Relaxed structures from a DFT study of atomic H adsorbed on Ir(111) precovered with 2.5 (MeCp) per nm²

They can include metastable forms and reference structures, such as a clean host or a free molecule. Learned potentials proposed many of the starting structures, and made any amorphous part.

A slab (C24H29Ir150), relaxed in rev-vdW-DF2 with the first 100 atoms held:
203
Lattice="13.643 0 0 -6.8215 11.8152 0 0 0 27.5" pbc="T T F"
Ir 1.364 0.788 6
Ir 4.093 0.788 6
Ir 6.821 0.788 6
Ir 9.55 0.788 6
Ir 12.279 0.788 6
Ir 0 3.151 6
Ir 2.729 3.151 6
Ir 5.457 3.151 6
Ir 8.186 3.151 6
Ir 10.914 3.151 6
Ir -1.364 5.514 6
Ir 1.364 5.514 6
Ir 4.093 5.514 6
Ir 6.822 5.514 6
Ir 9.55 5.514 6
Ir -2.729 7.877 6
Ir 0 7.877 6
Ir 2.729 7.877 6
Ir 5.457 7.877 6
Ir 8.186 7.877 6
Ir -4.093 10.24 6
Ir -1.364 10.24 6
Ir 1.364 10.24 6
Ir 4.093 10.24 6
Ir 6.822 10.24 6
Ir 0 0 8.228
Ir 2.729 0 8.228
Ir 5.457 0 8.228
Ir 8.186 0 8.228
Ir 10.914 0 8.228
Ir -1.364 2.363 8.228
Ir 1.364 2.363 8.228
Ir 4.093 2.363 8.228
Ir 6.822 2.363 8.228
Ir 9.55 2.363 8.228
Ir -2.729 4.726 8.228
Ir 0 4.726 8.228
Ir 2.729 4.726 8.228
Ir 5.457 4.726 8.228
Ir 8.186 4.726 8.228
Ir -4.093 7.089 8.228
Ir -1.364 7.089 8.228
Ir 1.364 7.089 8.228
Ir 4.093 7.089 8.228
Ir 6.821 7.089 8.228
Ir -5.457 9.452 8.228
Ir -2.729 9.452 8.228
Ir 0 9.452 8.228
Ir 2.729 9.452 8.228
Ir 5.457 9.452 8.228
Ir 0 1.575 10.456
Ir 2.729 1.575 10.456
Ir 5.457 1.575 10.456
Ir 8.186 1.575 10.456
Ir 10.914 1.575 10.456
Ir -1.364 3.938 10.456
Ir 1.364 3.938 10.456
Ir 4.093 3.938 10.456
Ir 6.822 3.938 10.456
Ir 9.55 3.938 10.456
Ir -2.729 6.301 10.456
Ir 0 6.301 10.456
Ir 2.729 6.301 10.456
Ir 5.457 6.301 10.456
Ir 8.186 6.301 10.456
Ir -4.093 8.665 10.456
Ir -1.364 8.665 10.456
Ir 1.364 8.665 10.456
Ir 4.093 8.665 10.456
Ir 6.821 8.665 10.456
Ir -5.457 11.027 10.456
Ir -2.729 11.027 10.456
Ir 0 11.027 10.456
Ir 2.729 11.027 10.456
Ir 5.457 11.027 10.456
Ir 1.364 0.788 12.684
Ir 4.093 0.788 12.684
Ir 6.821 0.788 12.684
Ir 9.55 0.788 12.684
Ir 12.279 0.788 12.684
Ir 0 3.151 12.684
Ir 2.729 3.151 12.684
Ir 5.457 3.151 12.684
Ir 8.186 3.151 12.684
Ir 10.914 3.151 12.684
Ir -1.364 5.514 12.684
Ir 1.364 5.514 12.684
Ir 4.093 5.514 12.684
Ir 6.822 5.514 12.684
Ir 9.55 5.514 12.684
Ir -2.729 7.877 12.684
Ir 0 7.877 12.684
Ir 2.729 7.877 12.684
Ir 5.457 7.877 12.684
Ir 8.186 7.877 12.684
Ir -4.093 10.24 12.684
Ir -1.364 10.24 12.684
Ir 1.364 10.24 12.684
Ir 4.093 10.24 12.684
Ir 6.822 10.24 12.684
Ir 0.003 0.027 14.897
Ir 2.732 0.027 14.9
Ir 5.458 0.008 14.889
Ir 8.187 0.014 14.906
Ir 10.914 0.001 14.871
Ir -1.35 2.359 14.909
Ir 1.365 2.367 14.909
Ir 4.089 2.358 14.924
Ir 6.822 2.366 14.907
Ir 9.527 2.362 14.909
Ir -2.737 4.742 14.918
Ir 0.01 4.733 14.913
Ir 2.72 4.739 14.929
Ir 5.468 4.726 14.926
Ir 8.169 4.721 14.916
Ir -4.081 7.075 14.908
Ir -1.368 7.089 14.908
Ir 1.377 7.073 14.922
Ir 4.088 7.09 14.908
Ir 6.812 7.076 14.902
Ir -5.456 9.45 14.894
Ir -2.709 9.437 14.91
Ir -0.013 9.446 14.916
Ir 2.744 9.431 14.91
Ir 5.446 9.444 14.901
Ir -1.403 3.919 17.032
Ir 4.092 3.94 17.025
Ir 9.56 3.937 17.047
Ir -4.124 8.693 17.041
Ir 1.363 8.694 17.033
Ir 6.848 8.704 17.041
Ir -5.454 11.002 17.035
Ir 5.451 1.548 17.123
Ir 10.912 1.55 17.056
Ir 1.352 3.939 17.127
Ir -0.013 6.291 17.119
Ir 5.464 6.311 17.105
Ir 8.168 6.322 17.113
Ir -2.724 11.032 17.053
Ir 0.003 11.008 17.051
Ir 2.746 11.042 17.054
Ir 5.44 11.043 17.057
Ir 8.217 1.541 17.306
Ir -0.049 1.56 17.309
Ir 2.73 1.552 17.281
Ir 6.829 3.939 17.289
Ir -2.758 6.291 17.282
Ir 2.718 6.318 17.312
Ir -1.365 8.7 17.303
Ir 4.105 8.72 17.289
H 8.073 6.42 18.711
C 5.922 1.806 19.178
C 1.349 3.389 19.18
C -0.517 6.524 19.174
C 5.054 6.582 19.166
C 2.075 1.106 19.318
C 7.293 1.223 19.276
C 0.162 2.487 19.282
C 2.528 2.47 19.26
C 6.135 3.287 19.264
C 7.545 3.565 19.325
C -1.914 5.999 19.266
C 3.659 6.055 19.274
C -2.835 7.102 19.315
C 2.738 7.159 19.335
C -0.663 8.01 19.275
C 4.91 8.063 19.251
C 0.578 1.109 19.367
C 8.284 2.265 19.372
C -2.054 8.377 19.361
C 3.521 8.435 19.363
H 5.722 8.69 19.627
H 7.455 0.218 19.675
H -0.785 2.838 19.701
H 3.478 2.799 19.681
H 5.382 3.948 19.692
H -2.128 5.015 19.686
H 3.447 5.082 19.72
H -3.834 7.047 19.747
H 0.128 8.639 19.689
H 2.642 0.293 19.776
H 5.15 1.36 19.82
H 1.357 4.273 19.832
H 7.972 4.464 19.775
H 0.219 6.036 19.824
H 5.837 6.124 19.782
H 1.776 7.107 19.84
H 10.301 2.88 19.858
H -3.586 9.812 19.875
H 2.052 9.953 19.855
H 6.945 10.865 19.857
H -1.917 10.421 20.05
H 12.406 0.18 20.074
H 9.99 1.141 20.071
H 3.739 10.45 20.097
C 13.494 0.068 20.175
C 9.549 2.143 20.178
C -2.562 9.538 20.174
C 3.043 9.604 20.183
H 0.118 0.181 21.243
H 9.323 2.317 21.247
H -2.576 9.26 21.245
H 2.979 9.309 21.247

A slab (C24H29Ir150), relaxed in rev-vdW-DF2 with the first 100 atoms held:
203
Lattice="13.643 0 0 -6.8215 11.8152 0 0 0 27.5" pbc="T T F"
Ir 1.364 0.788 6
Ir 4.093 0.788 6
Ir 6.821 0.788 6
Ir 9.55 0.788 6
Ir 12.279 0.788 6
Ir 0 3.151 6
Ir 2.729 3.151 6
Ir 5.457 3.151 6
Ir 8.186 3.151 6
Ir 10.914 3.151 6
Ir -1.364 5.514 6
Ir 1.364 5.514 6
Ir 4.093 5.514 6
Ir 6.822 5.514 6
Ir 9.55 5.514 6
Ir -2.729 7.877 6
Ir 0 7.877 6
Ir 2.729 7.877 6
Ir 5.457 7.877 6
Ir 8.186 7.877 6
Ir -4.093 10.24 6
Ir -1.364 10.24 6
Ir 1.364 10.24 6
Ir 4.093 10.24 6
Ir 6.822 10.24 6
Ir 0 0 8.228
Ir 2.729 0 8.228
Ir 5.457 0 8.228
Ir 8.186 0 8.228
Ir 10.914 0 8.228
Ir -1.364 2.363 8.228
Ir 1.364 2.363 8.228
Ir 4.093 2.363 8.228
Ir 6.822 2.363 8.228
Ir 9.55 2.363 8.228
Ir -2.729 4.726 8.228
Ir 0 4.726 8.228
Ir 2.729 4.726 8.228
Ir 5.457 4.726 8.228
Ir 8.186 4.726 8.228
Ir -4.093 7.089 8.228
Ir -1.364 7.089 8.228
Ir 1.364 7.089 8.228
Ir 4.093 7.089 8.228
Ir 6.821 7.089 8.228
Ir -5.457 9.452 8.228
Ir -2.729 9.452 8.228
Ir 0 9.452 8.228
Ir 2.729 9.452 8.228
Ir 5.457 9.452 8.228
Ir 0 1.575 10.456
Ir 2.729 1.575 10.456
Ir 5.457 1.575 10.456
Ir 8.186 1.575 10.456
Ir 10.914 1.575 10.456
Ir -1.364 3.938 10.456
Ir 1.364 3.938 10.456
Ir 4.093 3.938 10.456
Ir 6.822 3.938 10.456
Ir 9.55 3.938 10.456
Ir -2.729 6.301 10.456
Ir 0 6.301 10.456
Ir 2.729 6.301 10.456
Ir 5.457 6.301 10.456
Ir 8.186 6.301 10.456
Ir -4.093 8.665 10.456
Ir -1.364 8.665 10.456
Ir 1.364 8.665 10.456
Ir 4.093 8.665 10.456
Ir 6.821 8.665 10.456
Ir -5.457 11.027 10.456
Ir -2.729 11.027 10.456
Ir 0 11.027 10.456
Ir 2.729 11.027 10.456
Ir 5.457 11.027 10.456
Ir 1.364 0.788 12.684
Ir 4.093 0.788 12.684
Ir 6.821 0.788 12.684
Ir 9.55 0.788 12.684
Ir 12.279 0.788 12.684
Ir 0 3.151 12.684
Ir 2.729 3.151 12.684
Ir 5.457 3.151 12.684
Ir 8.186 3.151 12.684
Ir 10.914 3.151 12.684
Ir -1.364 5.514 12.684
Ir 1.364 5.514 12.684
Ir 4.093 5.514 12.684
Ir 6.822 5.514 12.684
Ir 9.55 5.514 12.684
Ir -2.729 7.877 12.684
Ir 0 7.877 12.684
Ir 2.729 7.877 12.684
Ir 5.457 7.877 12.684
Ir 8.186 7.877 12.684
Ir -4.093 10.24 12.684
Ir -1.364 10.24 12.684
Ir 1.364 10.24 12.684
Ir 4.093 10.24 12.684
Ir 6.822 10.24 12.684
Ir 0.001 0.024 14.905
Ir 2.732 0.008 14.888
Ir 5.459 0.015 14.904
Ir 10.917 0.015 14.906
Ir -1.363 2.361 14.907
Ir 1.364 2.357 14.923
Ir 4.096 2.366 14.908
Ir 6.805 2.359 14.907
Ir 9.564 2.352 14.908
Ir -2.719 4.722 14.891
Ir -0.004 4.73 14.921
Ir 2.739 4.727 14.926
Ir 5.443 4.712 14.901
Ir 8.182 4.75 14.927
Ir -1.343 7.076 14.903
Ir 1.359 7.089 14.908
Ir 4.086 7.081 14.897
Ir 6.832 7.09 14.903
Ir 9.538 7.096 14.912
Ir -2.747 9.446 14.921
Ir 0.016 9.44 14.901
Ir 2.717 9.446 14.912
Ir 8.188 9.442 14.901
Ir 5.453 9.455 14.897
Ir 1.37 11.813 14.873
Ir 1.368 3.937 17.024
Ir 6.842 3.947 17.048
Ir 9.528 3.936 17.041
Ir -2.716 6.284 17.043
Ir -1.374 8.679 17.032
Ir -5.447 11.046 17.046
Ir -2.711 11.008 17.049
Ir 5.491 11.014 17.047
Ir 2.735 1.556 17.127
Ir 8.193 1.553 17.055
Ir -1.382 3.948 17.132
Ir 2.75 6.315 17.131
Ir 5.442 6.3 17.052
Ir 4.123 8.645 17.059
Ir 6.81 8.671 17.103
Ir 0.019 11.037 17.053
Ir 2.68 11.053 17.088
Ir 5.497 1.545 17.305
Ir 0.008 1.558 17.283
Ir 10.87 1.573 17.322
Ir 4.11 3.944 17.288
Ir -0.017 6.304 17.283
Ir 8.194 6.266 17.322
Ir -4.061 8.691 17.283
Ir 1.347 8.7 17.309
H 4.087 10.212 18.067
C 3.208 1.828 19.18
C -1.353 3.394 19.18
C 2.261 6.599 19.183
C 7.273 8.444 19.161
C -4.994 9.021 19.249
C -0.64 1.107 19.324
C 4.574 1.236 19.277
C -0.177 2.469 19.255
C 11.099 2.498 19.288
C 3.431 3.309 19.265
C 4.845 3.578 19.322
C 0.885 6.015 19.258
C 7.471 6.97 19.276
C -0.09 7.073 19.32
C -4.029 7.957 19.322
C 2.046 8.075 19.286
C 11.508 1.121 19.388
C 5.575 2.27 19.368
C 8.874 6.656 19.378
C 0.64 8.381 19.372
H -4.815 10.027 19.637
H 4.73 0.231 19.677
H 0.775 2.792 19.677
H 10.158 2.853 19.71
H 2.686 3.975 19.7
H 0.709 5.024 19.675
H 6.694 6.328 19.698
H 2.816 8.728 19.701
H -0.073 0.291 19.779
H 2.435 1.389 19.826
H 7.621 2.815 19.811
H -1.335 4.276 19.837
H 5.272 4.468 19.79
H 3.037 6.168 19.829
H -1.071 6.964 19.788
H -3.053 8.062 19.802
H 6.485 8.902 19.772
H -0.935 9.79 19.847
H 10.423 5.251 19.901
H 9.696 0.158 20.07
H 7.234 1.104 20.098
H 0.713 10.422 20.066
H 4.305 10.913 20.077
C 6.84 2.128 20.169
H 8.765 4.654 20.164
C 9.413 5.539 20.222
C 0.084 9.527 20.172
C 10.78 0.126 20.253
H 6.634 2.355 21.233
H 0.048 9.246 21.241
H 10.966 0.371 21.315
H 9.465 5.866 21.278

A slab (C24H29Ir150), relaxed in rev-vdW-DF2 with the first 100 atoms held:
203
Lattice="13.643 0 0 -6.8215 11.8152 0 0 0 27.5" pbc="T T F"
Ir 1.364 0.788 6
Ir 4.093 0.788 6
Ir 6.821 0.788 6
Ir 9.55 0.788 6
Ir 12.279 0.788 6
Ir 0 3.151 6
Ir 2.729 3.151 6
Ir 5.457 3.151 6
Ir 8.186 3.151 6
Ir 10.914 3.151 6
Ir -1.364 5.514 6
Ir 1.364 5.514 6
Ir 4.093 5.514 6
Ir 6.822 5.514 6
Ir 9.55 5.514 6
Ir -2.729 7.877 6
Ir 0 7.877 6
Ir 2.729 7.877 6
Ir 5.457 7.877 6
Ir 8.186 7.877 6
Ir -4.093 10.24 6
Ir -1.364 10.24 6
Ir 1.364 10.24 6
Ir 4.093 10.24 6
Ir 6.822 10.24 6
Ir 0 0 8.228
Ir 2.729 0 8.228
Ir 5.457 0 8.228
Ir 8.186 0 8.228
Ir 10.914 0 8.228
Ir -1.364 2.363 8.228
Ir 1.364 2.363 8.228
Ir 4.093 2.363 8.228
Ir 6.822 2.363 8.228
Ir 9.55 2.363 8.228
Ir -2.729 4.726 8.228
Ir 0 4.726 8.228
Ir 2.729 4.726 8.228
Ir 5.457 4.726 8.228
Ir 8.186 4.726 8.228
Ir -4.093 7.089 8.228
Ir -1.364 7.089 8.228
Ir 1.364 7.089 8.228
Ir 4.093 7.089 8.228
Ir 6.821 7.089 8.228
Ir -5.457 9.452 8.228
Ir -2.729 9.452 8.228
Ir 0 9.452 8.228
Ir 2.729 9.452 8.228
Ir 5.457 9.452 8.228
Ir 0 1.575 10.456
Ir 2.729 1.575 10.456
Ir 5.457 1.575 10.456
Ir 8.186 1.575 10.456
Ir 10.914 1.575 10.456
Ir -1.364 3.938 10.456
Ir 1.364 3.938 10.456
Ir 4.093 3.938 10.456
Ir 6.822 3.938 10.456
Ir 9.55 3.938 10.456
Ir -2.729 6.301 10.456
Ir 0 6.301 10.456
Ir 2.729 6.301 10.456
Ir 5.457 6.301 10.456
Ir 8.186 6.301 10.456
Ir -4.093 8.665 10.456
Ir -1.364 8.665 10.456
Ir 1.364 8.665 10.456
Ir 4.093 8.665 10.456
Ir 6.821 8.665 10.456
Ir -5.457 11.027 10.456
Ir -2.729 11.027 10.456
Ir 0 11.027 10.456
Ir 2.729 11.027 10.456
Ir 5.457 11.027 10.456
Ir 1.364 0.788 12.684
Ir 4.093 0.788 12.684
Ir 6.821 0.788 12.684
Ir 9.55 0.788 12.684
Ir 12.279 0.788 12.684
Ir 0 3.151 12.684
Ir 2.729 3.151 12.684
Ir 5.457 3.151 12.684
Ir 8.186 3.151 12.684
Ir 10.914 3.151 12.684
Ir -1.364 5.514 12.684
Ir 1.364 5.514 12.684
Ir 4.093 5.514 12.684
Ir 6.822 5.514 12.684
Ir 9.55 5.514 12.684
Ir -2.729 7.877 12.684
Ir 0 7.877 12.684
Ir 2.729 7.877 12.684
Ir 5.457 7.877 12.684
Ir 8.186 7.877 12.684
Ir -4.093 10.24 12.684
Ir -1.364 10.24 12.684
Ir 1.364 10.24 12.684
Ir 4.093 10.24 12.684
Ir 6.822 10.24 12.684
Ir -0.004 0.022 14.925
Ir 5.456 0.003 14.92
Ir 8.197 0.001 14.929
Ir 4.114 2.35 14.901
Ir -1.354 2.366 14.903
Ir 1.352 2.37 14.912
Ir 6.818 2.364 14.907
Ir 9.543 2.359 14.896
Ir 0 4.715 14.904
Ir 2.708 4.719 14.922
Ir 5.475 4.714 14.9
Ir 8.172 4.726 14.92
Ir 10.907 4.732 14.895
Ir -4.095 7.102 14.915
Ir -1.366 7.114 14.911
Ir 1.365 7.097 14.889
Ir 4.098 7.103 14.908
Ir 6.829 7.084 14.885
Ir -5.446 9.439 14.903
Ir -2.727 9.448 14.906
Ir -0.003 9.444 14.925
Ir 5.443 9.443 14.907
Ir 2.732 9.454 14.909
Ir -4.083 11.813 14.89
Ir 4.079 11.804 14.896
Ir 2.744 1.556 17.041
Ir 9.584 3.946 17.044
Ir 4.084 3.951 17.032
Ir -2.723 6.272 17.039
Ir 0.011 6.319 17.049
Ir 5.465 6.308 17.049
Ir -5.48 11.023 17.036
Ir 0.003 11.021 17.026
Ir 5.476 11.034 17.044
Ir 8.213 1.589 17.13
Ir 10.898 1.576 17.051
Ir -1.389 3.953 17.117
Ir 2.743 6.28 17.05
Ir 8.168 6.306 17.136
Ir 1.365 8.646 17.134
Ir 6.822 8.65 17.05
Ir -2.742 11.038 17.124
Ir 0.008 1.533 17.309
Ir 5.442 1.575 17.281
Ir 1.394 3.958 17.282
Ir 6.813 3.968 17.3
Ir -1.354 8.637 17.314
Ir 4.131 8.631 17.303
Ir -4.128 8.66 17.287
Ir 2.747 11.038 17.283
H 8.129 6.257 18.738
C 7.726 1.869 19.18
C -0.904 3.682 19.165
C 1.86 8.94 19.181
C -2.742 10.502 19.176
C 6.348 1.289 19.256
C -0.707 2.208 19.265
C 5.379 2.351 19.317
C 1.437 3.193 19.316
C 7.518 3.344 19.276
C 0.474 4.257 19.255
C -3.517 8.243 19.327
C 3.222 8.338 19.277
C -3.94 9.611 19.266
C -1.572 9.573 19.274
C 2.092 10.418 19.262
C 3.507 10.678 19.315
C 0.695 1.893 19.367
C 6.113 3.657 19.365
C -2.025 8.208 19.374
C 4.229 9.365 19.363
H 6.169 0.299 19.676
H 12.16 1.565 19.688
H 8.295 4.003 19.672
H 0.661 5.253 19.654
H 3.372 7.333 19.681
H -0.628 9.9 19.715
H -4.894 9.962 19.655
H 1.351 11.085 19.703
H 8.501 1.438 19.827
H 4.399 2.248 19.789
H 2.414 3.294 19.792
H -1.687 4.117 19.798
H 4.537 5.064 19.843
H -4.104 7.439 19.772
H 1.096 8.521 19.846
H 6.274 9.909 19.809
H -2.727 11.388 19.824
H 3.942 11.567 19.776
H 2.243 0.495 19.919
H -1.769 6.16 19.976
H 6.187 5.697 20.066
H -0.283 7.131 20.081
H 5.895 8.194 20.076
C 1.225 0.779 20.22
C 5.557 4.802 20.167
C -1.37 7.154 20.219
C 5.496 9.215 20.16
H -6.24 11.708 20.154
H 5.52 4.517 21.235
H 5.291 9.428 21.226
H 1.257 1.11 21.275
H -1.583 7.357 21.286

A slab (C24H29Ir150), relaxed in rev-vdW-DF2 with the first 100 atoms held:
203
Lattice="13.643 0 0 -6.8215 11.8152 0 0 0 27.5" pbc="T T F"
Ir 1.364 0.788 6
Ir 4.093 0.788 6
Ir 6.821 0.788 6
Ir 9.55 0.788 6
Ir 12.279 0.788 6
Ir 0 3.151 6
Ir 2.729 3.151 6
Ir 5.457 3.151 6
Ir 8.186 3.151 6
Ir 10.914 3.151 6
Ir -1.364 5.514 6
Ir 1.364 5.514 6
Ir 4.093 5.514 6
Ir 6.822 5.514 6
Ir 9.55 5.514 6
Ir -2.729 7.877 6
Ir 0 7.877 6
Ir 2.729 7.877 6
Ir 5.457 7.877 6
Ir 8.186 7.877 6
Ir -4.093 10.24 6
Ir -1.364 10.24 6
Ir 1.364 10.24 6
Ir 4.093 10.24 6
Ir 6.822 10.24 6
Ir 0 0 8.228
Ir 2.729 0 8.228
Ir 5.457 0 8.228
Ir 8.186 0 8.228
Ir 10.914 0 8.228
Ir -1.364 2.363 8.228
Ir 1.364 2.363 8.228
Ir 4.093 2.363 8.228
Ir 6.822 2.363 8.228
Ir 9.55 2.363 8.228
Ir -2.729 4.726 8.228
Ir 0 4.726 8.228
Ir 2.729 4.726 8.228
Ir 5.457 4.726 8.228
Ir 8.186 4.726 8.228
Ir -4.093 7.089 8.228
Ir -1.364 7.089 8.228
Ir 1.364 7.089 8.228
Ir 4.093 7.089 8.228
Ir 6.821 7.089 8.228
Ir -5.457 9.452 8.228
Ir -2.729 9.452 8.228
Ir 0 9.452 8.228
Ir 2.729 9.452 8.228
Ir 5.457 9.452 8.228
Ir 0 1.575 10.456
Ir 2.729 1.575 10.456
Ir 5.457 1.575 10.456
Ir 8.186 1.575 10.456
Ir 10.914 1.575 10.456
Ir -1.364 3.938 10.456
Ir 1.364 3.938 10.456
Ir 4.093 3.938 10.456
Ir 6.822 3.938 10.456
Ir 9.55 3.938 10.456
Ir -2.729 6.301 10.456
Ir 0 6.301 10.456
Ir 2.729 6.301 10.456
Ir 5.457 6.301 10.456
Ir 8.186 6.301 10.456
Ir -4.093 8.665 10.456
Ir -1.364 8.665 10.456
Ir 1.364 8.665 10.456
Ir 4.093 8.665 10.456
Ir 6.821 8.665 10.456
Ir -5.457 11.027 10.456
Ir -2.729 11.027 10.456
Ir 0 11.027 10.456
Ir 2.729 11.027 10.456
Ir 5.457 11.027 10.456
Ir 1.364 0.788 12.684
Ir 4.093 0.788 12.684
Ir 6.821 0.788 12.684
Ir 9.55 0.788 12.684
Ir 12.279 0.788 12.684
Ir 0 3.151 12.684
Ir 2.729 3.151 12.684
Ir 5.457 3.151 12.684
Ir 8.186 3.151 12.684
Ir 10.914 3.151 12.684
Ir -1.364 5.514 12.684
Ir 1.364 5.514 12.684
Ir 4.093 5.514 12.684
Ir 6.822 5.514 12.684
Ir 9.55 5.514 12.684
Ir -2.729 7.877 12.684
Ir 0 7.877 12.684
Ir 2.729 7.877 12.684
Ir 5.457 7.877 12.684
Ir 8.186 7.877 12.684
Ir -4.093 10.24 12.684
Ir -1.364 10.24 12.684
Ir 1.364 10.24 12.684
Ir 4.093 10.24 12.684
Ir 6.822 10.24 12.684
Ir 2.734 0.002 14.912
Ir 4.078 2.347 14.906
Ir 1.371 2.366 14.923
Ir 6.819 2.386 14.925
Ir 9.559 2.36 14.893
Ir 12.274 2.367 14.922
Ir -2.709 4.713 14.904
Ir -0.007 4.726 14.906
Ir 2.723 4.714 14.892
Ir 5.468 4.728 14.904
Ir 8.173 4.733 14.914
Ir -1.35 7.077 14.897
Ir 1.35 7.082 14.906
Ir 4.088 7.091 14.892
Ir 6.823 7.077 14.902
Ir 9.533 7.081 14.92
Ir -5.452 9.459 14.889
Ir -2.727 9.47 14.912
Ir -0.001 9.453 14.879
Ir 2.731 9.468 14.898
Ir 5.462 9.475 14.9
Ir -1.382 11.81 14.912
Ir 1.376 11.805 14.905
Ir 4.095 11.813 14.906
Ir 6.821 11.807 14.925
Ir -0.006 1.579 17.023
Ir 8.162 1.572 17.041
Ir 9.563 3.92 17.045
Ir -2.739 6.318 17.033
Ir 2.754 6.317 17.04
Ir 4.096 8.635 17.03
Ir 6.829 8.682 17.046
Ir 5.476 1.596 17.054
Ir 10.894 1.582 17.139
Ir 4.076 3.942 17.053
Ir 1.386 3.955 17.127
Ir 5.429 6.317 17.112
Ir -4.09 8.642 17.053
Ir -1.348 8.639 17.068
Ir 1.361 8.664 17.058
Ir -5.454 11.003 17.127
Ir 0.033 11.024 17.075
Ir 2.737 1.589 17.283
Ir -1.381 3.944 17.286
Ir 6.829 3.907 17.32
Ir 0.009 6.344 17.303
Ir 8.214 6.327 17.282
Ir 2.693 11.005 17.295
Ir 5.463 11.006 17.275
Ir -2.726 11.03 17.385
H -1.249 10.129 18.134
C 1.953 0.982 19.247
C 10.899 0.995 19.184
C 0.898 4.228 19.179
C 5.906 6.077 19.166
C -5.051 11.311 19.189
C 9.716 0.084 19.281
C 12.082 0.081 19.256
C 3.354 1.297 19.345
C -0.49 3.668 19.259
C 6.11 4.602 19.277
C -1.443 4.747 19.316
C 8.249 5.599 19.322
C 0.711 5.707 19.276
C 7.28 6.659 19.251
C 4.814 10.529 19.308
C -3.674 10.76 19.336
C 4.111 0.012 19.439
C 7.514 4.295 19.376
C -0.689 6.04 19.367
C 3.318 10.525 19.356
H 1.176 1.639 19.636
H 7.456 7.666 19.636
H 8.766 0.424 19.697
H 13.025 0.413 19.687
H -0.689 2.687 19.691
H 5.337 3.956 19.699
H 1.497 6.349 19.683
H 10.907 1.869 19.85
H 3.742 2.206 19.81
H 1.666 3.788 19.829
H -2.425 4.658 19.787
H 9.225 5.707 19.801
H 5.122 6.529 19.787
H 2.879 8.459 19.835
H 5.385 9.714 19.76
H -3.503 9.765 19.754
H -5.829 10.864 19.821
H 6.157 0.579 19.858
H 9.079 2.907 19.904
H -2.234 7.477 19.864
H 1.501 9.572 20.027
H 7.429 2.284 20.149
H -0.572 8.07 20.093
C 2.59 9.474 20.15
C 8.062 3.179 20.218
C -1.221 7.188 20.184
H -1.068 10.724 20.311
C -1.458 11.751 20.267
H -1.262 6.889 21.248
H 2.835 9.59 21.222
H 5.139 0.266 21.298
H 8.1 3.5 21.276
